Relaxed structures: P-6m2 MoP(10-10) on Pmc21 ScAlN2(010) [wurtzite (10-10)]

3 cells of MoP(10-10) on 2 of ScAlN2(010), with [1-210] along [100]; the film is strained by +3.4% and +2.9% in the plane and −1.9% along its normal. The learned potential PET-MAD placed the film on the substrate, for up to three pairs of terminations. DFT then relaxed up to 6 Å on each side of the interface, with the rest of the substrate held and the rest of the film rigid, and the same atoms of each slab alone.

The interface (16 Al, 15 Mo, 32 N, 15 P and 16 Sc atoms), relaxed in r2SCAN+rVV10:
94
Lattice="3.3217 0 0 0 9.8678 0 0 0 50.4" pbc="T T F"
N 3.315 2.862 7.703
Sc 3.316 4.903 7.677
N 3.315 7.796 7.703
Sc 3.316 9.837 7.677
Al 1.654 2.433 8.54
Al 1.654 7.367 8.54
N 1.654 0.511 8.684
N 1.654 5.445 8.684
N 1.655 2.97 10.354
N 1.655 7.904 10.354
Al 1.656 4.844 10.474
Al 1.656 9.778 10.474
N 3.317 0.309 11.379
Sc 3.318 2.473 11.426
N 3.317 5.243 11.379
Sc 3.318 7.407 11.426
Sc 0 0.003 13.495
N 0 2.775 13.543
Sc 0 4.937 13.495
N 0 7.709 13.543
Al 1.661 2.375 14.47
Al 1.661 7.309 14.47
N 1.661 0.497 14.589
N 1.661 5.431 14.589
N 1.661 2.964 16.241
N 1.661 7.898 16.241
Al 1.661 4.842 16.36
Al 1.661 9.776 16.36
N 0 0.308 17.288
Sc 0 2.47 17.335
N 0 5.242 17.288
Sc 0 7.404 17.335
Sc 0 0.003 19.411
Sc 0 4.937 19.411
N 0 2.775 19.459
N 0 7.709 19.459
Al 1.661 2.375 20.386
Al 1.661 7.309 20.386
N 1.661 0.497 20.505
N 1.661 5.431 20.505
N 1.661 2.964 22.157
N 1.661 7.898 22.157
Al 1.661 4.842 22.276
Al 1.661 9.776 22.276
N 0 0.308 23.203
N 0 5.242 23.203
Sc 0 2.47 23.251
Sc 0 7.404 23.251
Sc 3.319 0.012 25.319
Sc 3.319 4.925 25.33
N 3.319 7.703 25.338
N 3.319 2.78 25.367
Al 1.658 7.261 26.241
Al 1.658 2.428 26.308
N 1.658 0.538 26.425
N 1.658 5.383 26.45
N 1.658 7.865 27.951
N 1.659 2.995 28.092
Al 1.658 9.68 28.119
Al 1.658 4.88 28.286
N 3.318 0.089 29.097
Sc 3.32 2.295 29.098
Sc 3.319 7.577 29.106
N 3.318 5.419 29.188
P 3.316 9.578 30.91
P 3.316 5.773 30.951
P 3.315 2.845 31.447
Mo 1.655 7.749 31.845
Mo 1.655 1.183 32.144
Mo 1.655 4.431 32.235
P 1.654 6.179 33.84
P 1.654 9.331 33.806
P 1.654 2.778 34.054
Mo 3.315 7.74 34.734
Mo 3.315 1.127 34.804
Mo 3.315 4.461 34.815
P 3.316 2.796 36.628
P 3.316 6.085 36.628
P 3.316 9.374 36.628
Mo 1.654 1.153 37.527
Mo 1.654 4.442 37.527
Mo 1.654 7.731 37.527
P 1.653 2.798 39.379
P 1.653 6.087 39.379
P 1.653 9.376 39.379
Mo 3.313 1.157 40.266
Mo 3.313 4.446 40.266
Mo 3.313 7.735 40.266
P 3.305 2.801 42.179
P 3.305 6.09 42.179
P 3.305 9.38 42.179
Mo 1.643 1.158 42.772
Mo 1.643 4.447 42.772
Mo 1.643 7.736 42.772

The strained slab of P-6m2 MoP(10-10) alone (15 Mo and 15 P atoms), relaxed in r2SCAN+rVV10:
30
Lattice="3.3217 0 0 0 9.8678 0 0 0 25.6" pbc="T T F"
P 3.311 2.772 6.924
P 3.312 6.059 6.922
P 3.312 9.348 6.924
Mo 1.651 1.126 7.896
Mo 1.651 4.415 7.897
Mo 1.651 7.705 7.897
P 1.651 2.77 9.682
P 1.651 6.06 9.683
P 1.651 9.35 9.682
Mo 3.311 1.126 10.566
Mo 3.311 4.415 10.566
Mo 3.311 7.705 10.566
P 3.312 2.771 12.405
P 3.312 6.06 12.405
P 3.312 9.349 12.405
Mo 1.65 1.127 13.304
Mo 1.65 4.417 13.304
Mo 1.65 7.706 13.304
P 1.649 2.772 15.157
P 1.649 6.061 15.157
P 1.649 9.351 15.157
Mo 3.31 1.131 16.044
Mo 3.31 4.421 16.044
Mo 3.31 7.71 16.044
P 3.302 2.776 17.956
P 3.302 6.065 17.956
P 3.302 9.354 17.956
Mo 1.639 1.132 18.55
Mo 1.639 4.421 18.55
Mo 1.639 7.711 18.55
